Relaxed crystal structures

K2LaNpO6 (Fm-3m), relaxed in r2SCAN:
{"group": "Fm-3m", "cell": {"a": 8.785}, "sites": [["K", "8c", 0.25, 0.25, 0.25], ["La", "4b", 0.5, 0.5, 0.5], ["Np", "4a", 0, 0, 0], ["O", "24e", 0.2292, 0, 0]]}

K2LaNpO6 (I4/m), relaxed in r2SCAN:
{"group": "I4/m", "cell": {"a": 6.148, "c": 8.822}, "sites": [["K", "4d", 0, 0.5, 0.25], ["La", "2b", 0, 0, 0.5], ["Np", "2a", 0, 0, 0], ["O", "4e", 0, 0, 0.2293], ["O", "8h", 0.2687, 0.1871, 0]]}

KRa2NpO6 (I4/m), relaxed in r2SCAN:
{"group": "I4/m", "cell": {"a": 6.295, "c": 9.194}, "sites": [["Ra", "4d", 0, 0.5, 0.25], ["K", "2b", 0, 0, 0.5], ["Np", "2a", 0, 0, 0], ["O", "4e", 0, 0, 0.2204], ["O", "8h", 0.2837, 0.1462, 0]]}

CsNpO4 (P4/mmm), relaxed in r2SCAN:
{"group": "P4/mmm", "cell": {"a": 4.209, "c": 6.45}, "sites": [["Cs", "1d", 0.5, 0.5, 0.5], ["Np", "1a", 0, 0, 0], ["O", "2f", 0, 0.5, 0], ["O", "2g", 0, 0, 0.283]]}

K2LaNpO6 (I4/m), relaxed in HSE06:
{"group": "I4/m", "cell": {"a": 6.147, "c": 8.767}, "sites": [["K", "4d", 0, 0.5, 0.25], ["La", "2b", 0, 0, 0.5], ["Np", "2a", 0, 0, 0], ["O", "4e", 0, 0, 0.228], ["O", "8h", 0.2585, 0.1949, 0]]}
